Relaxed structures: amorphous As24Se56.2Te19.8

A learned potential made each cell by melting and quenching, and set its density. DFT then relaxed only the atoms.

A cell of the glass (As20Se46Te16), relaxed in r2SCAN-D3:
82
Lattice="13.7548 0 0 0 13.7548 0 0 0 13.7548" pbc="T T T"
Te 6.241 10.923 0.007
Se 9.21 12.895 0.053
As 11.668 5.176 0.191
Se 2.959 8.273 0.421
Se 9.747 8.726 0.582
Se 12.639 12.498 0.595
Te 7.204 8.589 0.994
Se 4.274 5.05 1.33
Te 1 2.694 1.723
As 8.411 0.459 1.967
Se 10.446 1.744 2.018
Se 10.516 9.972 2.445
Te 3.6 11.812 2.543
Te 0.555 5.207 2.635
Se 11.752 5.27 2.61
Te 4.638 2.915 2.761
Te 7.313 3.305 3.397
Se 7.546 11.091 3.421
As 11.919 8.475 3.724
Te 4.876 7.187 3.777
Se 1.695 8.485 3.834
As 1.739 1.307 3.92
Te 1.366 11.049 3.926
Se 9.004 12.896 3.904
Se 13.324 0.235 4.25
Te 5.357 11.355 4.711
Se 7.185 6.886 4.764
Se 10.599 7.203 5.323
Se 12.107 10.323 5.321
Se 7.309 4.648 5.546
Se 1.675 2.966 5.635
As 3.321 8.305 5.598
Se 4.929 1.029 5.92
As 4.084 3.281 6.055
Se 11.082 2.849 6.208
As 2.859 13.65 6.502
Te 12.529 0.824 6.587
Se 2.21 6.478 6.736
Se 8.409 0.625 6.88
Se 12.465 4.717 6.91
As 11.091 8.892 7.003
Se 7.734 10.202 7.016
Se 3.585 11.642 7.654
As 9.874 12.689 7.811
Se 6.012 8.897 7.944
As 4.855 5.734 8.109
Se 13.023 7.889 8.079
Se 13.724 11.708 8.415
Se 4.028 3.528 8.501
Se 0.033 3.873 8.541
Se 2.183 0.89 8.598
Te 8.16 2.248 8.845
As 7.783 7.455 8.792
Se 3.001 7.09 8.904
As 7.899 11.697 8.96
As 2.096 12.401 9.426
Se 10.881 0.219 9.608
Se 6.486 5.77 9.926
Se 10.765 5.455 9.966
Se 5.309 0.025 10.245
As 11.866 7.643 10.175
As 12.518 12.342 10.407
Se 12.32 3.854 10.533
Te 9.613 10.475 10.533
Se 7.588 0.576 10.66
Se 8.327 8.321 10.969
Se 0.134 0.45 11.213
Se 0.82 9.232 11.256
Te 5.061 10.165 11.357
As 0.071 6.934 11.493
As 5.317 3.137 11.927
Se 4.189 1.027 12.076
Te 4.299 7.651 12.075
Te 8.892 3.544 12.231
Se 3.44 4.21 13.064
Se 2.354 11.763 13.088
Se 12.538 7.392 13.504
As 0.819 13.574 13.474
As 1.116 9.725 13.578
As 11.136 0.579 13.744
Se 6.926 2.801 13.676
Se 9.331 5.632 13.66

A cell of the glass (As20Se46Te16), relaxed in r2SCAN-D3:
82
Lattice="13.7548 0 0 0 13.7548 0 0 0 13.7548" pbc="T T T"
As 4.036 12.306 0.198
Se 5.318 3.828 0.497
As 11.949 7.255 0.456
Te 7.171 8.983 0.507
Se 12.295 9.644 0.463
Se 10.065 3.822 0.619
As 8.833 5.931 0.807
Se 1.272 4.403 0.905
As 4.051 1.843 1.058
Se 6.242 12.426 1.22
Se 9.982 12.204 1.406
Se 2.576 6.279 1.565
Se 1.909 10.126 1.657
Se 0.048 1.265 2.198
Te 5.072 8.552 2.228
As 9.109 9.467 2.222
Se 9.195 2.659 2.426
Se 10.382 7.087 2.402
Se 5.508 0.485 2.514
As 4.246 4.743 2.47
Se 0.442 11.469 2.941
As 0.846 3.354 3.04
Se 12.498 4.623 3.348
Se 5.808 6.367 3.289
As 10.57 13.406 3.388
As 1.524 13.575 3.509
Se 7.868 9.439 4.22
Se 11.12 11.18 4.283
Te 10.689 3.426 4.541
Se 6.17 3.276 4.609
Te 1.092 7.7 4.641
Se 8.471 13.425 4.581
Te 3.676 11.53 4.969
Se 13.706 0.108 5.358
Se 4.26 2.261 5.599
Te 3.384 8.768 5.592
As 9.098 11.311 5.606
Te 2.913 4.361 6.075
Se 12.962 8.664 6.113
Te 9.402 8 6.482
Se 5.705 11.995 6.465
Te 6.907 4.779 6.61
Se 0.141 12.066 6.871
Se 6.991 7.95 7.421
As 7.946 1.705 7.505
Te 10.701 12.902 7.629
As 4.66 4.682 8.045
Se 13.21 2.621 8.199
Se 2.635 0.618 8.354
Se 9.699 3.002 8.409
Se 13.515 8.315 8.353
As 4.916 10.9 8.505
Se 8.307 13.278 8.494
As 12.197 6.273 8.652
Se 4.309 6.996 8.661
Se 10.648 10.582 8.708
Se 10.031 7.246 8.967
As 0.651 13.206 8.989
Se 6.906 9.712 9.071
As 1.684 2.729 9.172
Te 5.867 1.639 9.296
Te 1.581 6.288 9.929
Se 1.546 11.203 10.088
Te 8.189 4.72 10.151
As 12.242 2.547 10.422
Se 11.48 0.245 10.504
Te 5.538 12.485 10.554
Se 12.888 6.057 10.967
As 4.538 6.964 11.187
Te 11.197 10.66 11.174
Se 0.745 2.162 11.332
Te 7.349 2.435 11.446
Se 3.191 4.989 11.541
Se 6.75 6.428 11.723
Se 8.976 11.359 12.14
Se 4.538 10.677 12.281
Se 0.894 11.844 12.299
Se 4.223 0.675 12.716
Se 10.041 6.975 12.737
Se 11.632 0.247 12.882
As 0.822 9.655 13.302
As 9.329 13.551 13.265

A cell of the glass (As18Se44Te16), relaxed in r2SCAN-D3:
78
Lattice="13.5458 0 0 0 13.5458 0 0 0 13.5458" pbc="T T T"
Se 2.115 1.26 0.117
Se 4.288 12.035 0.067
As 7.039 3.343 0.305
Se 8.267 7.144 0.712
Te 0.13 11.136 0.72
As 5.902 7.819 0.808
Te 7.759 11.233 0.991
As 10.036 1.49 1.255
Se 7.632 1.23 1.357
Se 13.021 13.492 1.499
As 11.702 8.422 2.17
Se 13.061 6.403 2.382
Se 3.148 8.848 2.417
Se 10.867 13.1 2.432
Te 4.442 2.108 2.539
Se 5.551 6.115 2.521
As 3.103 6.439 2.453
Se 13.152 10.109 3.045
Te 9.279 4.89 3.085
Se 10.633 2.755 3.218
Se 5.185 11.494 3.864
Se 1.789 12.864 4.077
Se 10.439 7.939 4.175
Te 2.307 1.8 4.304
As 6.283 2.774 4.306
As 4.69 9.193 4.305
As 0.156 6.777 4.702
Se 2.434 5.897 4.763
Te 8.281 13.083 4.758
As 9.659 10.117 4.902
Se 12.462 4.836 5.56
As 3.55 12.206 5.584
Se 6.455 0.921 5.825
Te 8.685 4.97 5.815
Se 4.866 3.841 5.94
Se 7.772 9.171 5.937
As 6.188 5.875 5.951
Se 3.08 9.856 5.987
Te 10.382 0.532 6.276
Se 0.239 1.584 6.633
Se 11.151 10.371 6.86
As 0.281 3.892 7.312
Te 6.588 11.251 7.58
Se 0.889 11.757 7.61
Se 0.772 8.188 7.764
Se 10.525 8.32 7.884
Se 6.16 6.318 8.378
Se 9.261 0.255 8.557
Te 3.61 6.276 8.675
Se 4.74 1.103 8.831
Se 12.106 2.971 8.767
Te 0.814 0.272 9.174
Se 9.282 5.172 9.168
As 12.458 7.72 9.185
As 1.432 10.091 9.283
Se 4.811 12.367 9.352
Te 7.819 9.732 9.521
Te 10.739 11.956 9.604
Se 2.876 4.066 9.687
Te 6.67 2.059 10.152
Se 11.332 4.588 10.25
Se 12.904 9.71 10.514
As 7.87 5.197 11.12
Se 6.089 9.968 11.34
Se 1.23 12.219 11.38
Se 0.478 6.039 11.721
Te 9.131 7.355 11.9
As 2.267 4.433 12.04
Se 3.387 8.529 12.009
As 3.227 13.454 11.968
Se 0.808 2.487 12.142
Se 10.57 12.691 12.091
Se 5.319 2.535 12.31
Se 8.981 3.466 12.391
Se 4.918 6.758 12.387
As 6.391 12.117 12.468
Se 9.748 10.683 13.082
Te 1.405 7.737 13.386

A cell of the glass (As20Se46Te16), relaxed in r2SCAN-D3:
82
Lattice="13.7548 0 0 0 13.7548 0 0 0 13.7548" pbc="T T T"
As 4.408 0.373 0.101
Se 2.085 8.096 0.084
Se 1.986 0.661 0.327
As 6.707 10.003 0.271
Se 8.584 8.454 0.383
Se 10.344 0.987 0.66
As 4.377 3.934 0.742
Te 8.656 2.961 0.843
Se 12.221 9.5 0.821
Se 6.3 5.389 1.017
Se 3.973 8.275 1.463
Se 5.292 1.919 1.719
Te 10.273 4.568 2.278
Se 7.515 11.181 2.26
Se 13.128 13.104 2.274
As 1.283 3.195 2.494
Se 3.028 4.864 2.524
As 1.781 13.347 2.481
Te 13.063 9.123 3.045
As 2.774 9.509 3.141
Te 5.375 12.086 3.188
Te 8.884 0.767 3.992
Se 2.087 1.482 4.002
Se 7.8 7.603 4.03
As 9.506 9.291 3.958
Te 10.994 2.491 4.098
Se 13.699 4.492 4.055
Te 12.842 11.782 4.392
Se 5.927 3.829 4.539
Se 1.833 7.814 4.519
Se 11.4 7.912 4.639
Se 4.624 10.067 4.574
As 5.611 1.619 5.438
As 8.725 5.988 5.61
Se 3.675 7.062 5.879
Se 8.897 10.57 5.929
As 2.497 12.183 5.973
Se 7.792 0.997 6.303
Te 0.226 3.213 6.283
Se 6.641 5.121 6.373
Te 11.172 13.481 6.555
As 7.266 9.066 6.843
Se 4.761 12.473 6.891
Se 1.598 10.308 7.209
Se 4.518 2.409 7.421
Se 12.426 4.876 7.389
Se 2.268 6.059 7.421
Se 1.3 13.74 7.363
As 10.376 3.537 7.661
Se 8.672 7.284 7.66
Se 11.947 11.647 8.128
Se 11.242 1.474 8.527
As 4.335 0.312 8.621
As 0.556 11.883 8.741
Se 7.255 10.194 8.98
Se 11.651 7.671 9.215
As 5.087 9.171 9.381
Te 6.797 13.664 9.529
Te 2.068 7.188 9.739
Se 9.787 4.488 9.848
Se 3.623 11.036 10.004
Te 1.625 3.904 10.125
Te 13.625 8.811 10.35
Se 1.288 1.384 10.646
As 11.77 5.647 10.624
As 12.794 1.775 11.23
Se 6.62 1.882 11.163
Te 5.025 5.843 11.17
Se 10.646 10.213 11.448
Se 5.329 8.348 11.609
As 9.292 8.174 11.844
Se 4.391 1.773 11.851
Se 12.518 13.299 12.072
As 10.16 0.024 12.216
Se 3.777 11.345 12.322
Se 7.427 11.61 12.4
Se 7.009 5.032 12.516
Se 10.87 6.543 12.666
Te 1.324 4.498 12.793
Se 12.844 3.353 13.172
As 9.7 11.554 13.211
Te 1.555 10.569 13.333

A cell of the glass (As20Se46Te16), relaxed in r2SCAN-D3:
82
Lattice="13.7548 0 0 0 13.7548 0 0 0 13.7548" pbc="T T T"
As 7.235 1.508 0.218
Se 2.078 9.975 0.443
Se 5.204 11.844 0.372
Te 13.055 13.425 0.366
Se 2.677 4.987 0.533
Se 9.5 2.399 0.631
Se 10.717 6.107 0.797
As 4.46 9.592 0.864
Se 12.382 4.457 1.145
Se 9.249 9.032 1.539
As 4.981 3.607 1.774
As 9.409 12.6 2.101
As 2.53 0.836 2.35
Se 6.245 5.585 2.37
Se 6.551 1.732 2.49
Se 7.94 10.746 2.519
Se 9.415 3.458 2.742
Te 1.48 5.075 2.693
As 11.33 9.251 2.717
Se 1.471 12.465 2.738
Se 11.301 11.633 3.217
Te 0.45 2.195 3.386
Te 5.281 12.972 3.58
As 4.695 6.585 3.902
As 10.511 1.721 3.969
Se 3.407 4.602 4.456
Se 0.776 9.777 4.62
Se 4.227 10.932 4.732
Se 10.817 8.274 4.858
As 2 11.843 5.032
As 8.473 8.678 5.094
Se 8.864 0.696 5.408
Se 11.421 3.369 5.454
Se 1.414 1.89 5.61
Te 6.944 2.376 5.66
Se 8.16 6.337 5.687
Se 0.199 6.625 5.73
Se 5.239 0.547 5.88
Se 5.878 6.532 6.079
Se 12.274 13.521 6.072
Se 3.257 8.424 6.828
As 0.846 8.699 6.785
Se 8.944 10.093 7.024
As 12.52 1.962 7.164
Te 2.952 4.351 7.73
Te 13.332 5.31 7.82
Te 6.739 11.183 7.757
Se 10.858 5.922 7.911
Te 11.896 11.986 8.034
As 0.727 12.083 8.61
As 9.01 0.373 8.699
As 3.299 0.8 8.703
Te 7.321 3.943 8.691
Te 3.561 6.857 8.817
Se 10.844 1.87 9.032
Se 3.869 12.321 9.012
Se 0.87 0.664 9.156
Te 11.582 8.008 9.282
Se 5.854 9.452 9.415
Se 9.18 8.63 9.84
Se 7.288 1.652 9.851
Te 2.741 4.011 10.521
Se 1.692 9.314 10.472
Se 6.875 5.525 10.581
Se 9.042 12.574 10.564
Se 4.036 1.849 10.793
As 0.699 11.439 11.016
Se 11.373 4.234 11.287
Se 12.245 10.435 11.292
As 6.171 10.542 11.576
Se 12.301 0.481 11.765
Se 4.376 12.137 11.831
Te 8.642 7.107 11.875
As 11.302 6.469 12.127
As 9.936 0.221 12.289
Te 13.559 4.423 12.6
As 1.407 8.308 12.613
Se 5.168 8.54 12.583
Se 12.899 9.207 13.183
Se 5.957 3.471 13.333
Te 1.795 0.861 13.606
Se 10.145 11.98 13.643

A cell of the glass (As18Se44Te16), relaxed in r2SCAN-D3:
78
Lattice="13.5458 0 0 0 13.5458 0 0 0 13.5458" pbc="T T T"
As 12.997 4.588 0.021
Se 8.729 1.321 0.1
Te 10.009 9.368 0.125
Te 4.657 13.514 0.341
Se 12.517 0.406 0.583
Se 1.952 9.736 0.715
As 9.127 3.601 0.766
Se 8.807 7.22 0.837
Se 2.751 1.325 1.274
Se 5.401 3.829 1.416
As 10.291 0.453 1.727
As 12.88 7.767 1.948
Se 7.468 3.97 2.528
Te 1.916 7.931 2.484
Se 11.012 2.449 2.659
Te 4.745 12.057 2.692
As 4.085 2.509 2.924
Te 5.264 8.844 3.093
Se 7.231 11.845 3.248
Se 2.372 4.178 3.313
Se 12.679 5.808 3.323
Se 7.812 0.417 4.045
Se 6.128 6.604 4.039
Te 10.214 6.215 4.125
As 0.084 12.568 4.145
Te 10.295 10.253 4.256
Se 12.818 10.25 4.39
Te 0.68 2.673 4.53
Se 12.001 0.232 5.397
Se 9.643 4.123 5.364
As 4.282 6.539 5.514
As 4.798 10.119 5.469
As 6.076 0.619 5.742
Se 2.361 10.149 5.758
Se 1.895 12.447 5.806
Se 0.887 7.144 6.114
Se 5.262 4.706 6.715
Se 9.486 10.234 6.674
Se 7.41 2.268 6.901
Se 1.154 3.352 6.924
As 13.134 5.236 6.925
Se 5.074 8.367 7.01
Se 6.583 12.483 7.378
Se 8.232 6.79 7.5
As 10.301 8.089 7.454
As 8.599 0.294 7.714
Se 9.524 4.863 7.675
Te 12.365 13.033 7.911
Se 12.989 9.723 8.128
As 1.178 7.952 8.371
As 3.698 4.363 8.516
Te 11.279 1.965 8.553
Se 13.48 6.036 9.194
Te 3.179 11.81 9.172
Se 5.116 2.562 9.324
Se 10.012 8.564 9.821
Se 4.125 6.371 9.868
Se 8.584 0.732 10.101
Te 1.894 0.38 10.261
Se 6.245 9.455 10.257
As 12.154 9.548 10.354
Se 11.568 11.928 10.772
As 7.935 11.101 10.876
Se 6.661 13.116 10.891
Se 3.739 1.964 11.146
Te 12.059 1.635 11.27
Te 4.15 10.405 11.401
As 4.649 5.161 11.914
Se 11.291 3.977 11.959
Te 2.059 8.508 12.003
Se 1.263 3.829 12.192
Se 7.834 4.245 12.209
As 7.771 6.611 12.278
Se 12.916 6.962 13.123
Te 12.871 11.677 13.052
Se 5.522 6.959 13.201
Se 8.14 11.058 13.297
Se 2.786 5.146 13.443
